Relaxed structures: amorphous SiO2/HfO2 with an oxide layer of 50% Al and 50% Mo

Each slab has the added oxide between SiO2 below and HfO2 above. Learned potentials melted, quenched and relaxed it. DFT then relaxed only its middle, for up to 12 steps.

A slab (Al4Hf24Mo4O114Si24), relaxed in r2SCAN:
170
Lattice="10.5 0 0 0 10.5 0 0 0 30" pbc="T T F"
O 8.751 1.072 5.382
O 0.899 1.515 5.499
O 9.747 3.645 5.59
O 7.981 8.925 5.66
O 6.188 0.344 5.86
O 3.649 1.097 5.914
O 9.071 6.394 5.866
Si 9.928 2.061 5.97
Si 7.746 10.481 6.099
O 7.373 4.471 6.238
Si 8.949 4.845 6.371
Si 2.13 1.106 6.497
Si 8.864 7.868 6.541
O 10.311 8.581 6.62
Si 5.07 1.144 6.712
O 5.533 2.681 6.878
O 1.906 10.106 7.074
Si 6.373 3.944 7.389
O 9.815 1.931 7.599
O 2.064 2.247 7.631
O 8.029 0.079 7.705
O 5.334 5.141 7.73
Si 0.784 9.171 7.757
O 9.45 4.824 7.928
O 8.181 7.773 8.026
O 4.922 0.519 8.212
O 1.421 7.861 8.443
Si 9.256 0.728 8.538
O 7.304 3.575 8.683
O 10.433 10.126 8.769
O 3.167 4.187 8.879
Si 4.35 5.271 8.998
Si 2.384 2.801 9.094
O 3.718 6.763 9.078
Si 8.474 4.581 9.203
Si 2.162 7.014 9.584
Si 8.051 7.479 9.606
Si 4.538 0.821 9.734
O 7.711 5.911 9.661
O 1.173 5.729 9.762
O 3.15 1.627 9.868
O 8.861 1.342 9.977
O 1.122 3.113 10.03
O 5.641 1.812 10.371
O 5.147 4.925 10.36
O 9.403 7.886 10.437
O 6.816 8.124 10.45
O 9.43 4.287 10.464
Si 0.522 4.498 10.572
O 4.396 9.959 10.585
O 2.339 7.661 11.036
Si 8.87 1.134 11.604
O 9.509 10.176 11.832
Si 5.446 4.907 11.932
Si 9.494 8.583 11.934
Si 5.949 1.852 11.964
O 0.938 4.785 12.139
Si 6.66 7.79 12.057
O 7.34 1.085 12.15
Si 4.395 9.886 12.217
O 6.322 6.208 12.331
O 6.002 3.439 12.382
O 9.584 2.239 12.513
Si 2.018 8.122 12.551
O 5.479 8.735 12.641
O 4.836 0.892 12.704
O 4.013 5.08 12.706
O 8.134 8.083 12.703
O 0.395 8.217 12.658
O 2.904 9.492 12.741
Mo 2.352 4.551 13.298
O 2.568 2.85 13.379
O 2.524 7.043 13.65
Al 9.415 2.486 14.229
O 7.765 2.3 14.914
O 9.309 4.221 14.902
O 1.857 4.768 14.922
O 0.38 2.027 15.023
Al 2.794 7.382 15.396
O 4.186 3.499 15.553
O 5.385 0.914 15.743
Hf 2.081 2.554 15.712
O 3.348 8.974 15.757
Si 6.87 1.501 16.026
O 6.667 5.037 15.953
O 4.053 6.181 16.088
O 1.236 7.159 16.108
Mo 8.428 4.128 16.438
O 7.792 0.325 16.548
Mo 4.974 4.713 16.52
O 8.928 8.315 16.583
Hf 4.198 10.276 16.882
O 2.609 1.169 17.034
O 6.644 2.804 17.094
O 9.155 5.537 17.236
O 5.807 8.907 17.207
Al 7.598 9.248 17.158
O 1.69 3.591 17.294
Hf 10.343 7.298 17.335
O 9.217 2.876 17.358
O 4.69 4.26 18.236
O 0.976 8.821 18.579
O 4.652 1.173 18.693
O 6.791 6.229 18.675
O 0.25 1.124 18.828
O 3.676 9.226 18.811
Hf 1.817 2.444 18.864
O 1.041 6.438 18.918
O 7.618 8.868 18.909
O 3.826 6.794 18.966
Hf 5.778 7.911 19.02
O 7.723 1.174 19.08
Al 9.256 2.27 19.245
Hf 6.169 2.521 19.205
Mo 2.313 7.905 19.445
O 7.977 3.61 19.529
O 0.12 3.467 19.621
O 2.545 4.005 20.113
Hf 7.432 5.346 20.331
Hf 4.198 0.119 20.382
Hf 0.651 5.17 20.431
Hf 4.123 5.223 20.353
Hf 7.702 10.211 20.447
Hf 0.436 10.378 20.421
O 5.711 4.027 20.545
O 5.749 9.293 20.539
O 2.354 1.163 20.639
O 9.431 9.223 20.689
O 9.334 6.039 20.759
O 2.206 9.029 20.834
O 5.811 1.338 20.919
O 9.386 1.311 20.917
O 2.348 6.519 20.925
O 5.743 6.608 20.912
O 0.575 0.114 22.534
O 4.076 0.109 22.532
O 7.58 0.108 22.532
O 0.583 5.365 22.539
O 4.074 5.357 22.536
O 7.576 5.359 22.534
O 0.578 2.642 22.725
O 4.077 2.635 22.729
O 7.579 2.635 22.728
O 0.579 7.891 22.728
O 4.077 7.884 22.731
O 7.579 7.885 22.729
Hf 2.325 1.524 23.014
Hf 5.827 1.522 23.016
Hf 9.329 1.523 23.018
Hf 2.327 6.772 23.023
Hf 5.827 6.771 23.02
Hf 9.33 6.774 23.018
Hf 0.579 4.108 24.12
Hf 4.077 4.107 24.12
Hf 7.578 4.106 24.118
Hf 0.579 9.36 24.118
Hf 4.079 9.358 24.116
Hf 7.58 9.358 24.117
O 2.326 0.153 24.487
O 5.827 0.15 24.489
O 9.326 0.151 24.493
O 2.326 2.958 24.544
O 5.828 2.958 24.542
O 9.33 2.959 24.546
O 2.328 5.401 24.499
O 5.826 5.4 24.492
O 9.325 5.4 24.49
O 2.328 8.212 24.547
O 5.829 8.21 24.543
O 9.329 8.209 24.545

A slab (Al4Hf24Mo4O114Si24), relaxed in r2SCAN:
170
Lattice="10.5 0 0 0 10.5 0 0 0 30" pbc="T T F"
O 8.5 3.417 5.061
O 6.526 1.433 5.58
Si 7.221 2.867 5.981
O 3.839 0.305 6.149
O 5.876 3.805 6.194
Si 5.399 0.698 6.546
Si 9.366 3.855 6.451
O 9.153 5.465 6.603
O 0.466 3.497 6.671
O 6.089 9.77 6.814
O 1.533 9.385 7.001
Si 2.679 0.043 7.297
O 8.234 2.994 7.333
O 3.312 3.668 7.294
O 7.688 7.738 7.391
O 1.906 1.447 7.529
Si 4.943 3.433 7.505
Si 1.785 3.06 7.596
O 5.182 1.82 7.736
Si 8.811 6.591 7.724
O 10.291 7.312 7.916
Si 6.584 8.789 7.981
Si 1.046 8.331 8.179
O 2.461 7.602 8.623
O 5.242 8.067 8.604
O 3.459 9.999 8.643
O 5.672 4.279 8.684
O 8.081 5.749 8.922
O 8.744 9.662 8.949
O 7.314 9.8 9.03
O 1.367 3.552 9.092
Si 3.756 8.474 9.175
O 0.505 9.265 9.393
Si 6.885 4.858 9.571
Si 9.701 9.581 10.297
O 7.456 3.568 10.363
O 6.158 5.856 10.618
Si 1.52 3.638 10.675
O 3.969 8.356 10.76
O 3.074 3.858 11.011
O 9.751 0.429 11.179
O 1.087 2.228 11.332
O 0.677 4.815 11.396
O 9.337 8.421 11.366
Si 7.618 3.268 11.945
Si 10.263 1.683 12.051
O 9.152 2.836 12.145
Si 5.993 5.682 12.21
Si 4.666 8.518 12.214
O 4.189 1.946 12.3
O 6.712 1.952 12.344
O 5.418 9.992 12.299
Si 3.753 3.512 12.428
O 4.8 4.695 12.649
O 5.636 7.244 12.643
O 7.265 4.709 12.68
Si 5.439 1.051 12.778
Si 0.574 5.399 12.914
Si 9.724 8.002 12.897
O 9.796 6.388 12.956
O 1.906 6.303 13.211
O 3.392 8.576 13.195
O 0.699 8.596 13.283
O 0.207 1.307 13.59
O 2.816 3.593 13.734
Si 2.069 7.831 13.76
O 8.567 8.504 13.926
O 0.398 4.238 14.052
O 5.348 1.006 14.448
O 8.259 1.7 14.531
Si 9.729 1.165 14.894
Mo 1.631 3.219 15.131
O 2.315 7.857 15.338
O 5.927 4.985 15.372
O 2.879 1.732 15.559
O 9.67 10.228 15.557
Al 6.996 1.378 15.658
Si 4.284 1.008 15.806
Mo 8.216 8.813 15.781
O 7.002 10.106 15.861
O 10.482 2.209 16.019
O 7.167 7.412 16.036
O 9.949 7.473 16.061
O 1.885 4.251 16.421
O 4.112 10.077 16.538
O 5.458 1.905 16.591
Mo 6.137 5.735 16.858
Hf 3.182 8.275 17.024
O 7.904 2.186 17.089
O 4.792 7 17.087
O 7.859 5.276 17.383
Al 9.615 2.324 17.609
Mo 0.096 7.84 17.618
O 8.713 8.986 17.599
O 1.382 9.356 17.564
O 1.748 6.843 17.842
Al 6.362 2.714 17.924
O 5.34 4.358 17.955
O 10.069 1.016 18.771
O 9.974 3.623 18.839
O 6.383 1.168 19.012
O 2.689 3.513 19.039
O 10.122 6.334 19.012
O 3.435 8.819 19.134
O 3.162 0.884 19.216
Hf 1.639 5.183 19.245
O 7.152 3.508 19.296
O 6.62 9.125 19.312
Hf 8.388 5.156 19.396
O 6.543 6.165 19.366
O 10.23 8.976 19.415
Hf 8.406 10.159 19.401
Hf 1.453 10.295 19.431
O 3.462 5.949 19.482
Hf 4.888 10.348 19.61
Al 5.046 5.242 19.815
Hf 3.045 2.466 20.631
Hf 10.122 2.548 20.688
O 1.263 1.346 20.813
O 8.426 1.286 20.77
Hf 6.649 2.361 20.828
O 1.448 6.569 20.841
Hf 3.269 7.592 20.785
Hf 10.204 7.587 20.846
Hf 6.664 7.694 20.78
O 8.447 6.592 20.927
O 4.883 1.308 21.038
O 4.969 3.863 20.981
O 1.303 3.92 21.115
O 1.582 9.136 21.136
O 8.588 3.934 21.212
O 5.006 6.585 21.208
O 4.915 9.121 21.23
O 8.441 9.126 21.167
O 10.2 2.771 22.85
O 3.199 8.015 22.842
O 6.699 8.018 22.847
O 3.197 2.763 22.851
O 6.694 2.767 22.854
O 10.198 8.02 22.851
O 3.2 0.041 23.045
O 6.701 0.046 23.04
O 10.2 0.047 23.037
O 3.198 5.289 23.038
O 6.7 5.293 23.041
O 10.197 5.297 23.048
Hf 1.446 4.178 23.333
Hf 4.948 4.174 23.332
Hf 8.449 4.181 23.335
Hf 1.449 9.429 23.329
Hf 4.95 9.428 23.329
Hf 8.45 9.43 23.329
Hf 3.199 1.512 24.435
Hf 6.7 1.512 24.435
Hf 10.2 1.514 24.431
Hf 3.2 6.762 24.426
Hf 6.7 6.765 24.43
Hf 10.2 6.767 24.436
O 1.445 2.806 24.807
O 4.945 2.807 24.811
O 8.451 2.805 24.805
O 1.451 8.057 24.802
O 4.948 8.057 24.8
O 8.448 8.059 24.803
O 1.448 0.363 24.858
O 4.952 0.365 24.856
O 8.45 0.364 24.857
O 1.451 5.616 24.859
O 4.949 5.616 24.852
O 8.447 5.617 24.864

A slab (Al4Hf24Mo4O114Si24), relaxed in r2SCAN:
170
Lattice="10.5 0 0 0 10.5 0 0 0 30" pbc="T T F"
O 1.021 2.878 5.45
O 8.848 3.365 5.43
O 9.662 0.844 5.58
O 3.728 3.622 5.615
O 1.872 5.429 5.637
O 8.934 8.699 5.577
O 8.555 5.945 5.659
O 5.6 1.878 5.918
O 6.349 4.383 5.912
Si 10.038 2.383 5.97
Si 2.183 3.877 6.045
Si 7.954 4.515 6.176
O 3.03 7.819 6.264
Si 8.817 10.15 6.312
Si 5.149 3.364 6.364
Si 9.135 7.288 6.379
O 4.617 9.996 6.432
O 7.244 10.468 6.429
Si 1.817 6.752 6.592
O 0.26 7.228 6.556
Si 5.798 0.552 6.809
Si 4.233 8.568 7.099
O 5.679 7.827 7.294
O 10.024 2.492 7.598
O 2.139 3.711 7.666
O 8.223 7.359 7.738
O 8.171 4.303 7.791
O 9.385 9.998 7.813
O 4.959 3.397 7.991
O 2.187 6.271 8.103
O 5.723 0.973 8.391
Si 9.48 3.697 8.54
Si 6.803 7.678 8.463
O 0.044 4.913 8.642
O 3.749 8.803 8.613
O 1.15 9.013 8.611
Si 1.66 4.864 8.698
Si 10.202 9.527 9.095
Si 5.324 2.288 9.189
O 6.703 9.001 9.426
O 6.54 6.531 9.514
Si 2.474 8.853 9.593
O 3.953 2.02 10.017
O 8.976 3.269 10.006
O 10.135 0.242 10.236
O 6.629 2.022 10.205
O 2.258 4.841 10.178
O 9.505 8.481 10.19
O 6.412 4.307 10.393
O 2.385 7.547 10.549
O 2.628 10.191 10.508
Si 7.537 3.204 10.752
Si 6.054 5.801 10.828
Si 3.765 0.729 10.999
O 4.482 5.995 11.029
Si 6.392 9.455 10.962
Si 2.838 6.077 11.079
O 5.182 10.499 11.082
Si 9.33 9.736 11.277
O 7.779 10.079 11.537
O 5.908 8.248 11.957
O 7.052 5.901 12.167
O 7.919 3.333 12.336
O 3.356 1.361 12.452
O 2.46 5.751 12.587
O 4.683 3.782 12.69
O 10.066 9.577 12.704
Mo 7.947 4.872 13.406
Al 3.938 5.255 13.391
Si 5.319 8.167 13.519
Mo 4.226 2.329 13.776
O 9.365 5.909 13.817
O 4.816 6.662 13.777
O 4.189 9.275 13.842
O 5.753 1.687 13.989
O 1.741 9.985 14.39
Mo 10.484 10.166 14.435
O 9.04 0.945 14.489
O 9.522 3.594 14.612
O 6.583 8.325 14.559
O 6.92 4.731 14.716
O 3.654 4.139 14.761
O 3.313 1.404 15.198
Al 10.211 5.119 15.208
Al 3.417 9.997 15.269
Si 9.52 2.181 15.452
O 10.02 8.957 15.487
O 1.333 4.926 15.591
O 0.546 1.518 15.654
Si 2.799 4.537 16.099
Hf 6.27 8.344 16.464
O 4.639 9.46 16.529
Al 2.093 1.51 16.62
O 9.363 5.782 16.615
O 8.763 2.486 16.806
O 3.499 5.821 16.765
O 2.413 10.226 16.874
O 2.846 3.185 16.983
O 7.748 9.333 17.095
O 7.075 6.662 17.378
Mo 8.501 5.934 18.169
O 1.73 1.663 18.395
O 7.432 4.385 18.413
O 4.94 7.897 18.496
Hf 3.473 9.569 18.515
O 7.276 0.949 18.688
O 9.815 0.861 18.684
O 4.77 4.345 18.735
Hf 3.659 6.143 18.704
O 4.341 0.941 18.776
Hf 8.581 2.593 18.814
O 9.787 4.483 18.775
O 9.419 7.615 18.774
Hf 8.561 9.82 18.816
O 2.25 7.582 18.945
Hf 3.299 2.838 19.116
O 2.276 4.763 19.223
O 1.91 9.808 19.861
O 7.286 6.269 20.04
Hf 5.89 0.922 20.144
Hf 0.795 0.966 20.089
Hf 6.159 4.448 20.15
Hf 0.604 7.983 20.082
Hf 0.643 4.293 20.237
O 7.196 9.466 20.216
Hf 6.01 7.862 20.269
O 7.173 2.726 20.354
O 1.96 2.635 20.631
O 9.882 2.623 20.573
O 4.682 6.191 20.626
O 4.677 9.595 20.583
O 9.954 9.622 20.576
O 4.702 2.652 20.675
O 10.486 6.169 20.709
O 0.627 0.903 22.285
O 5.88 0.906 22.305
O 0.627 4.398 22.289
O 5.878 4.405 22.304
O 0.628 7.904 22.287
O 5.88 7.9 22.303
O 3.352 0.902 22.492
O 8.599 0.899 22.489
O 3.353 4.399 22.494
O 8.598 4.401 22.482
O 3.354 7.904 22.494
O 8.599 7.899 22.479
Hf 4.47 2.65 22.79
Hf 9.716 2.651 22.767
Hf 4.471 6.152 22.787
Hf 9.718 6.15 22.767
Hf 9.716 9.65 22.766
Hf 4.468 9.653 22.786
Hf 1.875 0.9 23.875
Hf 7.135 0.898 23.886
Hf 1.879 4.397 23.877
Hf 7.135 4.4 23.884
Hf 1.879 7.901 23.875
Hf 7.137 7.897 23.882
O 0.585 2.65 24.242
O 0.586 6.151 24.241
O 0.583 9.656 24.24
O 3.027 2.648 24.311
O 5.841 2.654 24.264
O 8.283 2.651 24.3
O 3.026 6.15 24.304
O 5.839 6.152 24.263
O 8.284 6.15 24.298
O 8.283 9.644 24.3
O 3.025 9.651 24.308
O 5.839 9.653 24.258

A slab (Al4Hf24Mo4O114Si24), relaxed in r2SCAN:
170
Lattice="10.5 0 0 0 10.5 0 0 0 30" pbc="T T F"
O 0.058 4.29 5.335
O 0.013 8.662 5.327
O 9.067 2.102 5.444
O 8.322 10.027 5.406
O 1.52 6.485 5.578
O 8.272 7.332 5.601
O 6.614 1.457 5.725
O 2.605 4.09 5.7
O 2.578 8.879 5.667
O 8.034 4.657 5.797
Si 9.26 3.594 6.004
Si 9.034 8.709 5.976
Si 8.101 0.973 6.08
Si 1.323 4.971 6.075
Si 1.286 8.006 6.055
O 4.821 10.1 6.09
O 4.25 2.17 6.184
O 4.728 7.453 6.221
O 4.949 4.838 6.523
Si 3.943 8.838 6.517
Si 5.319 1.043 6.58
Si 3.852 3.66 6.612
Si 8.076 6.075 6.604
Si 5.199 6.271 7.227
O 6.773 6.34 7.488
O 9.481 3.463 7.621
O 9.126 8.83 7.601
O 8.233 0.871 7.702
O 1.112 4.947 7.703
O 9.29 6.03 7.686
O 1.049 8.034 7.668
O 3.565 8.89 8.096
O 5.707 0.946 8.17
O 3.523 3.583 8.172
Si 10.117 4.784 8.325
Si 10.39 8.672 8.604
O 4.507 6.543 8.674
Si 7.152 0.854 8.921
O 1.491 1.993 8.949
O 0.348 10.139 9.067
Si 2.601 3.179 9.409
Si 3.741 7.766 9.351
O 6.955 9.971 9.768
Si 0.849 0.877 9.938
O 9.949 4.742 9.865
O 7.657 1.981 10.023
O 10.047 7.863 9.973
O 2.152 4.569 10.088
O 2.556 7.125 10.318
O 4.875 8.318 10.342
O 4.609 0.366 10.462
O 3.465 2.574 10.618
Si 5.633 9.676 10.674
O 10.146 1.52 10.78
O 2.011 0.392 10.972
Si 2.258 5.728 11.21
Si 3.46 1.111 11.272
Si 8.723 2.106 11.284
Si 9.821 4.981 11.437
Si 9.513 7.796 11.498
O 8.943 6.297 11.808
O 8.228 8.708 11.77
O 9.048 3.627 11.885
O 0.769 5.546 11.916
O 5.903 9.587 12.266
O 8.207 1.265 12.531
O 3.216 5.577 12.493
O 0.117 8.399 12.568
O 3.747 1.182 12.822
Si 7.119 8.81 12.927
O 6.67 7.245 13.346
O 4.663 3.636 13.884
O 1.558 0.335 14.02
Al 2.668 1.743 14.027
Al 3.136 4.687 13.994
O 2.495 8.18 14.027
Mo 1.1 9.104 14.004
Al 8.102 0.733 14.142
O 2.079 3.33 14.104
O 7.608 9.546 14.246
O 6.772 1.801 14.819
Mo 7.029 6.377 14.905
O 6.599 4.667 15.036
O 9.349 0.748 15.302
Mo 5.518 2.933 15.252
O 8.716 6.374 15.261
O 3.993 1.633 15.44
O 3.524 5.367 15.621
O 0.353 8.874 15.591
O 4.088 9.306 16.028
O 6.3 7.315 16.189
O 1.854 0.754 16.744
Mo 3.606 0.247 16.752
O 10.255 4.91 16.824
Hf 9.451 10.092 16.819
O 5.643 3.301 16.989
O 8.866 8.086 17.07
Si 3.543 5.47 17.223
Al 9.324 6.373 17.154
O 7.442 10.099 17.376
O 4.755 0.978 17.918
O 2.876 4.061 17.891
O 4.972 5.731 17.94
O 2.351 6.444 17.858
Hf 7.036 8.162 18.01
O 9.885 1.216 18.058
O 7.807 5.982 18.207
Hf 0.785 4.709 18.392
O 2.854 9.709 18.461
O 0.246 9.393 18.587
Hf 1.261 0.743 18.744
Hf 6.388 4.468 18.775
O 10.419 6.58 18.758
Hf 6.653 0.856 18.86
O 7.501 2.708 18.872
O 1.004 2.753 19.083
Hf 1.661 7.942 19.073
O 5.683 9.186 19.093
Hf 3.144 3.28 19.739
O 9.613 4.323 19.676
O 8.221 8.079 19.691
O 8.327 0.382 19.781
Hf 9.385 2.291 19.903
O 2.926 1.301 19.971
O 4.983 3.785 20.007
Hf 4.105 9.911 20.2
Hf 8.891 6.184 20.278
O 2.997 8.176 20.483
Hf 9.49 9.454 20.496
O 0.326 0.561 20.633
O 5.665 0.884 20.578
O 2.018 4.674 20.59
O 7.142 5.066 20.651
O 0.373 7.94 20.788
O 8.165 2.156 21.66
O 0.146 2.679 21.849
O 10.263 5.805 21.964
O 3.103 10.323 21.957
O 8.114 6.968 22.073
O 8.286 9.799 22.129
O 4.697 6.183 22.189
O 5.601 9.557 22.27
Hf 1.204 4.351 22.435
Hf 6.63 0.903 22.538
Hf 1.49 1.006 22.47
Hf 6.188 4.664 22.456
O 5.494 2.742 22.61
Hf 1.096 7.613 22.692
O 0.638 9.582 22.806
O 2.517 2.902 22.962
Hf 6.768 8.086 23.218
Hf 9.188 2.587 23.38
O 2.132 5.808 23.441
O 7.821 4.083 23.502
Hf 8.977 5.895 23.598
Hf 3.976 9.722 23.673
Hf 9.361 9.866 23.839
O 6.699 6.158 23.904
O 2.68 8.136 23.899
O 8.01 1.044 24.046
O 0.009 1.138 23.991
Hf 4.103 2.493 24.043
O 10.284 4.276 24.023
Hf 3.986 6.396 24.004
O 10.06 7.555 24.084
O 2.781 0.785 24.203
O 5.294 0.803 24.164
O 5.065 8.108 24.437
O 4.434 4.443 24.518
O 7.827 8.844 24.61

A slab (Al4Hf24Mo4O114Si24), relaxed in r2SCAN:
170
Lattice="10.5 0 0 0 10.5 0 0 0 29" pbc="T T F"
O 4.976 3.59 5.01
O 7.311 4.863 5.062
O 5.118 6.359 5.071
O 6.064 8.851 5.122
O 5.819 0.955 5.211
O 8.28 0.032 5.343
O 8.697 2.614 5.316
O 0.345 1.408 5.389
O 3.318 1.573 5.489
Si 5.746 4.946 5.527
O 3.46 8.271 5.726
Si 6.719 10.214 5.747
Si 4.845 2.131 5.762
O 9.864 5.05 5.82
Si 5.002 7.804 5.8
Si 9.296 1.217 5.892
Si 8.514 4.124 5.874
Si 1.825 1.175 6.066
O 1.703 10.051 6.072
O 1.164 7.209 6.277
Si 2.095 8.552 6.552
Si 0.31 5.913 6.851
O 5.679 4.941 7.159
O 5.481 2.404 7.272
O 1.847 2.175 7.354
O 7.958 3.794 7.371
O 5.318 7.782 7.4
O 6.62 9.999 7.384
O 9.252 0.925 7.522
O 1.253 4.799 7.584
Si 6.4 3.652 7.843
O 9.771 6.56 7.877
O 2.117 8.838 8.151
Si 1.799 3.466 8.333
Si 5.643 9.071 8.333
O 8.858 8.914 8.551
O 4.357 10.012 8.651
Si 8.989 0.006 8.818
O 3.164 3.955 9.027
Si 9.524 7.545 9.126
Si 2.885 9.755 9.246
O 0.79 2.878 9.468
O 6.431 3.601 9.482
O 10.293 0.315 9.708
O 7.731 0.394 9.744
O 2.289 0.688 9.717
O 6.047 8.411 9.775
O 8.506 6.7 10.02
Si 0.889 1.408 10.138
O 0.287 7.937 10.1
Si 3.345 4.546 10.519
O 3.46 6.154 10.529
O 2.934 8.836 10.533
Si 6.046 3.216 11.044
O 4.496 3.689 11.207
Si 7.315 0.482 11.31
O 6.173 1.61 11.281
Si 3.21 7.519 11.391
Si 6.066 8.228 11.414
O 2.045 4.17 11.46
Si 8.482 6.521 11.627
O 0.621 1.652 11.727
Si 0.415 8.144 11.732
O 6.656 9.644 11.932
O 6.98 7.018 11.972
O 9.002 5.083 12.055
O 4.62 7.876 12.094
O 8.652 0.752 12.214
O 1.801 7.388 12.218
O 6.743 3.831 12.328
O 9.541 7.562 12.323
O 0.416 9.668 12.267
Si 10.229 0.59 12.601
Mo 2.094 3.921 13.289
Al 9.36 4.791 13.7
O 2.244 2.279 13.92
O 3.377 4.829 13.883
O 0.588 4.565 13.967
Al 6.753 3.694 14.058
O 10.355 0.993 14.179
O 8.559 3.357 14.379
O 8.891 6.111 14.67
O 2.303 10.176 14.729
O 6.307 5.219 14.777
O 6.069 2.329 14.925
Al 9.39 2.072 15.234
O 3.732 7.132 15.449
O 0.799 7.537 15.358
Mo 1.82 1.058 15.547
O 6.242 8.481 15.585
Hf 5.762 6.623 15.944
O 8.925 9.011 15.952
O 3.268 1.761 16.224
O 0.331 2.502 16.211
Hf 9.231 7.14 16.179
Mo 2.18 6.994 16.264
O 8.591 1.123 16.488
O 1.926 5.247 16.509
Hf 7.292 9.93 16.475
Hf 5.279 2.287 16.666
O 4.548 4.3 16.714
O 1.2 0.201 17.117
O 5.433 0.339 17.182
O 7.478 6.704 17.266
O 10.295 6.174 17.653
O 2.267 8.032 17.737
O 6.702 2.996 17.907
Hf 10.117 1.325 18.049
Hf 0.76 4.273 17.989
O 5.047 6.39 17.955
O 9.479 3.253 18.317
O 7.224 9.634 18.435
O 1.63 2.589 18.452
Mo 4.369 4.636 18.479
O 9.953 9.759 18.552
O 4.17 2.784 18.698
O 2.755 5.034 18.952
Hf 1.395 9.487 18.956
O 3.223 0.056 19.127
Hf 5.266 10.035 19.102
Hf 6.727 6.633 19.207
O 8.583 1.131 19.519
Hf 7.804 3.051 19.463
O 8.137 5.153 19.58
Hf 9.771 6.453 19.584
Al 8.579 9.735 19.692
O 8.323 7.883 19.802
Hf 2.788 1.884 19.852
O 5.668 4.749 19.859
O 0.41 4.787 19.913
O 5.598 8.173 19.944
O 0.911 0.874 19.951
O 5.763 1.11 20.029
O 0.645 7.955 19.993
O 4.282 2.822 21.6
O 9.533 2.817 21.599
O 4.285 6.314 21.594
O 9.532 6.319 21.595
O 4.282 9.831 21.592
O 9.531 9.83 21.591
O 1.558 2.82 21.798
O 6.808 2.816 21.788
O 1.555 6.317 21.792
O 6.806 6.313 21.795
O 1.555 9.821 21.788
O 6.805 9.816 21.792
Hf 0.439 1.07 22.083
Hf 5.689 1.067 22.08
Hf 0.441 4.566 22.086
Hf 5.69 4.563 22.085
Hf 0.443 8.07 22.078
Hf 5.695 8.065 22.082
Hf 3.026 2.818 23.186
Hf 8.273 2.814 23.181
Hf 3.027 6.317 23.177
Hf 8.278 6.314 23.18
Hf 3.026 9.821 23.176
Hf 8.278 9.818 23.177
O 4.319 8.07 23.547
O 9.569 8.071 23.548
O 1.873 1.067 23.609
O 4.316 1.07 23.554
O 7.122 1.067 23.606
O 9.564 1.066 23.555
O 1.877 4.571 23.612
O 4.317 4.568 23.558
O 7.125 4.562 23.61
O 9.565 4.569 23.554
O 1.88 8.069 23.6
O 7.13 8.065 23.606
